Relaxed crystal structures

CeNi2Sb2 (P4/nmm), relaxed in PBE:
{"group": "P4/nmm", "origin": 2, "cell": {"a": 4.51, "c": 9.856}, "sites": [["Ce", "2c", 0.25, 0.25, 0.2377], ["Ni", "2a", 0.75, 0.25, 0], ["Sb", "2c", 0.25, 0.25, 0.8735], ["Sb", "2b", 0.75, 0.25, 0.5], ["Ni", "2c", 0.25, 0.25, 0.6207]]}

Ce2Mg14Hg3 (R-3m), relaxed in PBE:
{"group": "R-3m", "cell": {"a": 10.121, "c": 15.026}, "sites": [["Ce", "6c", 0, 0, 0.3356], ["Mg", "6c", 0, 0, 0.1007], ["Hg", "9d", 0.5, 0, 0.5], ["Mg", "18f", 0.3023, 0, 0], ["Mg", "18h", 0.4978, 0.5022, 0.1525]]}
